Relaxed structures from a DFT study of interstitial Al at the Lomer edge dislocation in Si (Fd-3m)

They can include metastable forms and reference structures, such as a clean host or a free molecule. Learned potentials proposed many of the starting structures, and made any amorphous part.

The defect in the dipole's cell (AlSi560, charge -1), relaxed in r2SCAN:
561
Lattice="19.118 -19.3038 -1.9265 19.1181 19.3038 1.9234 0 0 15.3992" pbc="T T T"
Si 19.196 -17.249 -0.003
Si 21.215 -15.867 -0.004
Si 17.392 -15.835 -0.004
Si 15.896 -11.676 -0.002
Si 19.633 -11.737 -0.004
Si 23.474 -11.737 -0.005
Si 12.124 -11.555 -0.002
Si 25.455 -10.375 -0.005
Si 10.192 -10.289 -0.001
Si 14.05 -10.292 -0.002
Si 17.787 -10.316 -0.003
Si 21.559 -10.346 -0.005
Si 8.276 -6.47 0
Si 12.122 -6.468 -0.001
Si 15.836 -6.304 -0.002
Si 19.543 -6.192 -0.003
Si 23.403 -6.17 -0.003
Si 27.342 -6.065 -0.01
Si 31.278 -6.064 -0.009
Si 10.199 -5.237 -0.001
Si 6.492 -5.021 -0.001
Si 13.906 -5.018 -0.001
Si 17.592 -4.811 -0.003
Si 21.407 -4.801 -0.004
Si 25.299 -4.744 -0.009
Si 33.325 -4.743 -0.005
Si 29.311 -4.626 -0.029
Si 9.011 -1.243 -0.001
Si 11.395 -1.241 0
Si 5.412 -0.765 -0.001
Si 14.993 -0.762 -0.002
Si 1.536 -0.708 -0.001
Si 18.86 -0.71 -0.002
Si 22.721 -0.677 -0.006
Si 35.898 -0.666 -0.006
Si 26.654 -0.55 -0.017
Si 31.954 -0.54 -0.018
Si 18.844 -18.591 1.923
Si 17.581 -14.482 1.922
Si 21.396 -14.497 1.922
Si 19.534 -13.104 1.922
Si 23.4 -13.139 1.921
Si 15.825 -12.992 1.921
Si 10.196 -9.008 1.924
Si 14.055 -9.006 1.922
Si 17.79 -8.979 1.922
Si 21.559 -8.955 1.92
Si 25.451 -8.942 1.921
Si 29.312 -8.936 1.922
Si 8.262 -7.745 1.924
Si 12.129 -7.744 1.923
Si 15.9 -7.618 1.922
Si 19.637 -7.56 1.921
Si 23.48 -7.572 1.921
Si 27.378 -7.498 1.921
Si 10.201 -3.99 1.924
Si 6.587 -3.719 1.924
Si 13.817 -3.716 1.924
Si 17.404 -3.455 1.922
Si 21.224 -3.434 1.921
Si 25.148 -3.354 1.92
Si 33.462 -3.346 1.923
Si 29.305 -3.22 1.922
Si 8.511 -2.477 1.924
Si 11.891 -2.476 1.925
Si 4.987 -2.098 1.924
Si 15.418 -2.096 1.923
Si 19.216 -2.052 1.923
Si 23.067 -2.02 1.923
Si 35.562 -2.014 1.921
Si 27.079 -1.916 1.922
Si 31.53 -1.901 1.92
Al 29.265 -0.291 1.925
Si 7.944 1.894 1.923
Si 12.456 1.894 1.924
Si 3.939 2.021 1.923
Si 16.449 2.026 1.925
Si 20.299 2.056 1.924
Si 24.076 2.106 1.924
Si 34.525 2.104 1.919
Si 27.618 2.472 1.921
Si 30.991 2.472 1.923
Si 10.202 3.108 1.924
Si 6.048 3.34 1.923
Si 14.349 3.344 1.926
Si 18.291 3.438 1.926
Si 22.101 3.469 1.925
Si 25.686 3.716 1.923
Si 32.92 3.719 1.921
Si 29.305 3.991 1.922
Si 8.261 7.477 1.923
Si 12.131 7.477 1.924
Si 16.033 7.568 1.925
Si 19.87 7.568 1.925
Si 23.606 7.625 1.923
Si 27.378 7.749 1.923
Si 10.197 8.92 1.923
Si 14.056 8.929 1.924
Si 17.947 8.96 1.926
Si 21.716 8.987 1.924
Si 25.452 9.01 1.923
Si 23.68 12.997 1.923
Si 16.103 13.139 1.926
Si 19.971 13.112 1.924
Si 18.105 14.5 1.923
Si 21.925 14.489 1.923
Si 19.198 -17.248 3.848
Si 21.217 -15.867 3.847
Si 17.392 -15.837 3.848
Si 15.895 -11.677 3.846
Si 19.633 -11.737 3.846
Si 23.474 -11.737 3.846
Si 12.126 -11.553 3.848
Si 25.455 -10.375 3.847
Si 10.192 -10.29 3.848
Si 14.051 -10.291 3.847
Si 17.787 -10.316 3.846
Si 21.559 -10.345 3.845
Si 8.276 -6.47 3.849
Si 12.122 -6.468 3.848
Si 15.836 -6.304 3.847
Si 19.543 -6.192 3.845
Si 23.403 -6.17 3.844
Si 10.199 -5.237 3.849
Si 6.492 -5.021 3.849
Si 13.906 -5.018 3.848
Si 17.592 -4.811 3.847
Si 21.408 -4.801 3.847
Si 9.011 -1.244 3.849
Si 11.394 -1.241 3.85
Si 5.412 -0.765 3.849
Si 14.993 -0.762 3.848
Si 1.536 -0.708 3.849
Si 18.86 -0.71 3.848
Si 22.72 -0.678 3.85
Si 35.897 -0.667 3.849
Si 7.549 0.543 3.849
Si 12.855 0.547 3.849
Si 3.603 0.668 3.849
Si 20.664 0.719 3.85
Si 34.098 0.779 3.847
Si 10.198 4.569 3.849
Si 6.174 4.737 3.848
Si 25.602 5.023 3.847
Si 33.012 5.026 3.846
Si 8.237 6.031 3.848
Si 12.159 6.034 3.85
Si 23.67 6.31 3.846
Si 27.386 6.473 3.847
Si 31.228 6.473 3.846
Si 21.719 10.324 3.848
Si 25.455 10.296 3.847
Si 14.055 10.364 3.85
Si 16.028 11.736 3.85
Si 19.872 11.744 3.849
Si 23.61 11.684 3.848
Si 12.131 11.807 3.849
Si 22.115 15.846 3.848
Si 18.285 15.871 3.848
Si 20.304 17.253 3.847
Si 27.341 -6.065 3.852
Si 31.277 -6.063 3.853
Si 25.298 -4.744 3.85
Si 33.324 -4.742 3.851
Si 29.31 -4.626 3.873
Si 26.652 -0.55 3.86
Si 31.951 -0.54 3.86
Si 16.796 0.679 3.85
Si 24.506 0.787 3.853
Si 28.099 1.271 3.89
Si 30.502 1.273 3.888
Si 14.219 4.74 3.85
Si 18.106 4.807 3.85
Si 21.913 4.82 3.852
Si 29.307 5.236 3.85
Si 16.109 6.169 3.851
Si 19.965 6.203 3.851
Si 17.948 10.352 3.85
Si 18.846 -18.592 5.772
Si 17.583 -14.48 5.773
Si 21.398 -14.496 5.772
Si 19.536 -13.104 5.772
Si 23.401 -13.139 5.771
Si 15.833 -12.984 5.776
Si 10.196 -9.007 5.773
Si 14.055 -9.005 5.772
Si 17.79 -8.978 5.77
Si 21.56 -8.954 5.77
Si 25.45 -8.943 5.773
Si 29.311 -8.934 5.773
Si 8.262 -7.745 5.774
Si 12.13 -7.743 5.773
Si 15.9 -7.618 5.772
Si 19.638 -7.559 5.77
Si 23.48 -7.571 5.771
Si 27.375 -7.498 5.777
Si 10.201 -3.991 5.774
Si 6.588 -3.72 5.774
Si 13.816 -3.716 5.774
Si 17.403 -3.456 5.771
Si 21.223 -3.433 5.771
Si 25.165 -3.341 5.77
Si 33.455 -3.339 5.773
Si 29.306 -3.121 5.771
Si 8.511 -2.477 5.774
Si 11.891 -2.476 5.775
Si 4.987 -2.099 5.774
Si 15.417 -2.096 5.773
Si 19.215 -2.052 5.773
Si 23.07 -2.026 5.773
Si 35.561 -2.02 5.773
Si 27.068 -1.904 5.778
Si 31.552 -1.899 5.777
Si 7.945 1.894 5.773
Si 12.455 1.894 5.774
Si 3.94 2.021 5.774
Si 16.447 2.026 5.775
Si 20.296 2.058 5.774
Si 24.077 2.109 5.779
Si 34.523 2.107 5.774
Si 27.595 2.5 5.822
Si 31.01 2.5 5.82
Si 10.202 3.108 5.774
Si 6.048 3.34 5.773
Si 14.348 3.344 5.776
Si 18.289 3.439 5.776
Si 22.1 3.468 5.78
Si 25.671 3.736 5.782
Si 32.935 3.738 5.78
Si 29.303 3.995 5.779
Si 8.261 7.476 5.773
Si 12.13 7.477 5.775
Si 16.032 7.568 5.776
Si 19.868 7.569 5.776
Si 23.607 7.625 5.772
Si 27.377 7.75 5.772
Si 10.197 8.92 5.775
Si 14.056 8.93 5.776
Si 17.946 8.961 5.776
Si 21.717 8.987 5.773
Si 25.451 9.012 5.772
Si 23.68 12.997 5.772
Si 16.103 13.139 5.773
Si 19.97 13.113 5.773
Si 18.105 14.501 5.773
Si 21.925 14.489 5.773
Si 19.198 -17.248 7.697
Si 21.217 -15.867 7.696
Si 17.391 -15.838 7.696
Si 15.902 -11.668 7.697
Si 19.635 -11.735 7.696
Si 23.474 -11.737 7.696
Si 12.127 -11.549 7.698
Si 25.454 -10.376 7.698
Si 10.192 -10.287 7.698
Si 14.053 -10.288 7.698
Si 17.792 -10.31 7.697
Si 21.561 -10.344 7.695
Si 8.276 -6.47 7.699
Si 12.122 -6.468 7.698
Si 15.836 -6.304 7.698
Si 19.542 -6.193 7.696
Si 23.403 -6.169 7.694
Si 27.348 -6.046 7.697
Si 31.27 -6.045 7.699
Si 10.198 -5.237 7.699
Si 6.492 -5.021 7.699
Si 13.906 -5.019 7.699
Si 17.591 -4.812 7.696
Si 21.406 -4.802 7.696
Si 25.295 -4.741 7.695
Si 33.327 -4.741 7.698
Si 29.31 -4.583 7.699
Si 9.011 -1.244 7.699
Si 11.394 -1.241 7.7
Si 5.413 -0.765 7.699
Si 14.991 -0.763 7.698
Si 1.538 -0.709 7.699
Si 18.856 -0.71 7.698
Si 22.718 -0.676 7.696
Si 35.9 -0.666 7.697
Si 26.651 -0.551 7.697
Si 31.957 -0.545 7.699
Si 7.55 0.543 7.698
Si 12.855 0.547 7.699
Si 3.604 0.667 7.698
Si 16.794 0.678 7.7
Si 20.66 0.717 7.699
Si 24.515 0.772 7.699
Si 34.094 0.77 7.696
Si 28.113 1.234 7.712
Si 30.493 1.239 7.713
Si 10.199 4.569 7.699
Si 6.175 4.738 7.698
Si 14.218 4.741 7.701
Si 18.105 4.808 7.701
Si 21.91 4.824 7.703
Si 25.592 5.035 7.706
Si 33.022 5.037 7.704
Si 29.307 5.25 7.699
Si 8.238 6.031 7.699
Si 12.159 6.034 7.7
Si 16.108 6.17 7.701
Si 19.962 6.205 7.702
Si 23.662 6.318 7.702
Si 27.382 6.478 7.699
Si 31.232 6.478 7.698
Si 21.718 10.326 7.696
Si 25.455 10.297 7.697
Si 14.056 10.363 7.703
Si 17.947 10.353 7.7
Si 16.028 11.737 7.699
Si 19.871 11.746 7.698
Si 23.61 11.684 7.697
Si 12.133 11.807 7.706
Si 22.116 15.845 7.698
Si 18.287 15.87 7.699
Si 20.305 17.252 7.698
Si 18.846 -18.592 9.621
Si 17.584 -14.479 9.619
Si 21.397 -14.496 9.621
Si 19.537 -13.103 9.619
Si 23.4 -13.14 9.62
Si 15.833 -12.984 9.619
Si 10.196 -9.007 9.624
Si 14.055 -9.005 9.624
Si 17.79 -8.978 9.624
Si 21.56 -8.954 9.62
Si 25.453 -8.939 9.621
Si 29.312 -8.931 9.622
Si 8.262 -7.745 9.625
Si 12.129 -7.743 9.624
Si 15.9 -7.618 9.623
Si 19.638 -7.56 9.622
Si 23.48 -7.57 9.62
Si 27.379 -7.49 9.621
Si 10.201 -3.991 9.624
Si 6.587 -3.72 9.624
Si 13.816 -3.716 9.623
Si 17.402 -3.456 9.621
Si 21.222 -3.434 9.621
Si 25.162 -3.344 9.62
Si 33.456 -3.342 9.623
Si 29.305 -3.115 9.621
Si 8.511 -2.477 9.623
Si 11.89 -2.476 9.624
Si 4.988 -2.099 9.624
Si 15.417 -2.096 9.623
Si 19.213 -2.052 9.623
Si 23.066 -2.024 9.622
Si 35.562 -2.02 9.621
Si 27.056 -1.901 9.621
Si 31.559 -1.898 9.622
Si 7.945 1.893 9.623
Si 12.456 1.894 9.624
Si 3.94 2.021 9.623
Si 16.447 2.026 9.624
Si 20.297 2.057 9.623
Si 24.083 2.104 9.623
Si 34.523 2.104 9.62
Si 27.613 2.484 9.621
Si 30.997 2.485 9.623
Si 10.202 3.107 9.624
Si 6.048 3.34 9.622
Si 14.349 3.344 9.626
Si 18.29 3.438 9.625
Si 22.103 3.466 9.625
Si 25.685 3.722 9.622
Si 32.923 3.725 9.621
Si 29.305 3.997 9.622
Si 8.261 7.477 9.624
Si 12.13 7.478 9.625
Si 16.032 7.568 9.626
Si 19.865 7.572 9.625
Si 23.599 7.635 9.623
Si 27.376 7.755 9.622
Si 10.197 8.921 9.625
Si 14.057 8.928 9.627
Si 17.944 8.963 9.626
Si 21.711 8.994 9.623
Si 25.449 9.015 9.623
Si 23.681 12.997 9.623
Si 16.103 13.139 9.624
Si 19.972 13.112 9.624
Si 18.106 14.499 9.624
Si 21.926 14.489 9.623
Si 19.198 -17.248 11.546
Si 21.217 -15.867 11.545
Si 17.393 -15.836 11.543
Si 15.896 -11.677 11.548
Si 19.633 -11.736 11.545
Si 23.473 -11.737 11.544
Si 12.126 -11.553 11.548
Si 25.454 -10.376 11.544
Si 10.193 -10.29 11.549
Si 14.051 -10.291 11.548
Si 17.787 -10.316 11.548
Si 21.559 -10.344 11.545
Si 8.277 -6.47 11.549
Si 12.122 -6.468 11.549
Si 15.836 -6.304 11.548
Si 19.542 -6.192 11.546
Si 23.404 -6.169 11.546
Si 27.349 -6.046 11.545
Si 31.27 -6.045 11.546
Si 10.199 -5.237 11.549
Si 6.492 -5.021 11.549
Si 13.906 -5.018 11.549
Si 17.591 -4.811 11.547
Si 21.407 -4.802 11.546
Si 25.296 -4.741 11.545
Si 33.328 -4.741 11.548
Si 29.31 -4.583 11.545
Si 9.011 -1.244 11.548
Si 11.394 -1.241 11.549
Si 5.413 -0.765 11.549
Si 14.991 -0.762 11.548
Si 1.538 -0.708 11.548
Si 18.855 -0.71 11.547
Si 22.718 -0.676 11.547
Si 35.9 -0.666 11.546
Si 26.651 -0.551 11.545
Si 31.957 -0.544 11.544
Si 7.55 0.543 11.548
Si 12.855 0.547 11.549
Si 3.604 0.667 11.548
Si 16.794 0.678 11.549
Si 20.66 0.718 11.548
Si 24.515 0.772 11.548
Si 34.094 0.77 11.544
Si 28.113 1.234 11.53
Si 30.494 1.24 11.533
Si 10.199 4.569 11.549
Si 6.174 4.737 11.547
Si 14.218 4.741 11.55
Si 18.106 4.807 11.549
Si 21.911 4.823 11.547
Si 25.592 5.036 11.539
Si 33.022 5.037 11.539
Si 29.307 5.249 11.544
Si 8.238 6.03 11.548
Si 12.159 6.034 11.549
Si 16.109 6.168 11.55
Si 19.963 6.205 11.549
Si 23.662 6.319 11.544
Si 27.382 6.478 11.546
Si 31.232 6.478 11.545
Si 25.455 10.298 11.549
Si 14.054 10.366 11.549
Si 16.028 11.738 11.55
Si 23.61 11.684 11.548
Si 12.13 11.815 11.549
Si 22.117 15.845 11.548
Si 18.288 15.87 11.548
Si 20.306 17.251 11.547
Si 21.718 10.326 11.55
Si 17.947 10.353 11.55
Si 19.872 11.745 11.55
Si 27.596 2.501 13.42
Si 31.011 2.5 13.427
Si 18.844 -18.591 13.471
Si 17.582 -14.482 13.469
Si 21.396 -14.497 13.471
Si 19.535 -13.104 13.47
Si 23.4 -13.139 13.47
Si 15.826 -12.992 13.474
Si 10.196 -9.008 13.473
Si 14.054 -9.006 13.473
Si 17.79 -8.979 13.472
Si 21.559 -8.954 13.471
Si 25.45 -8.943 13.468
Si 29.312 -8.934 13.47
Si 8.262 -7.745 13.474
Si 12.129 -7.744 13.473
Si 15.9 -7.618 13.473
Si 19.637 -7.56 13.471
Si 23.48 -7.571 13.47
Si 27.376 -7.498 13.464
Si 10.201 -3.99 13.474
Si 6.588 -3.719 13.474
Si 13.816 -3.716 13.473
Si 17.403 -3.455 13.472
Si 21.223 -3.433 13.471
Si 25.165 -3.342 13.47
Si 33.455 -3.339 13.473
Si 29.306 -3.121 13.472
Si 8.511 -2.477 13.474
Si 11.891 -2.476 13.474
Si 4.987 -2.098 13.474
Si 15.418 -2.096 13.473
Si 19.215 -2.052 13.472
Si 23.069 -2.026 13.471
Si 35.561 -2.02 13.47
Si 27.068 -1.904 13.465
Si 31.553 -1.899 13.465
Si 7.945 1.893 13.473
Si 12.456 1.894 13.474
Si 3.94 2.021 13.473
Si 16.448 2.026 13.474
Si 20.296 2.057 13.473
Si 24.079 2.108 13.468
Si 34.525 2.108 13.465
Si 10.202 3.107 13.474
Si 6.048 3.34 13.472
Si 14.349 3.344 13.474
Si 18.29 3.438 13.475
Si 22.101 3.468 13.471
Si 25.672 3.736 13.462
Si 32.935 3.738 13.462
Si 29.304 3.995 13.464
Si 8.261 7.477 13.472
Si 12.13 7.477 13.473
Si 16.033 7.567 13.474
Si 19.868 7.569 13.474
Si 23.607 7.625 13.474
Si 27.377 7.75 13.473
Si 10.197 8.92 13.472
Si 14.057 8.928 13.472
Si 17.946 8.961 13.475
Si 21.717 8.987 13.474
Si 25.452 9.012 13.473
Si 23.681 12.997 13.473
Si 16.103 13.139 13.475
Si 19.971 13.113 13.474
Si 18.106 14.5 13.474
Si 21.926 14.489 13.473
Si 7.549 0.543 15.398
Si 12.856 0.547 15.399
Si 3.603 0.668 15.398
Si 16.796 0.679 15.399
Si 20.664 0.718 15.397
Si 24.508 0.786 15.396
Si 34.099 0.78 15.39
Si 28.1 1.27 15.352
Si 30.502 1.27 15.359
Si 10.199 4.569 15.398
Si 6.174 4.738 15.397
Si 14.219 4.74 15.399
Si 18.107 4.807 15.399
Si 21.914 4.82 15.398
Si 25.603 5.023 15.398
Si 33.012 5.026 15.396
Si 29.307 5.236 15.393
Si 8.238 6.031 15.397
Si 12.16 6.034 15.398
Si 16.109 6.169 15.4
Si 19.965 6.203 15.399
Si 23.671 6.309 15.399
Si 27.386 6.472 15.397
Si 31.228 6.473 15.396
Si 21.719 10.324 15.398
Si 25.455 10.296 15.398
Si 14.056 10.362 15.396
Si 17.948 10.352 15.4
Si 16.029 11.736 15.399
Si 19.872 11.744 15.399
Si 23.61 11.684 15.398
Si 12.134 11.807 15.392
Si 22.116 15.846 15.398
Si 18.287 15.871 15.398
Si 20.305 17.252 15.397
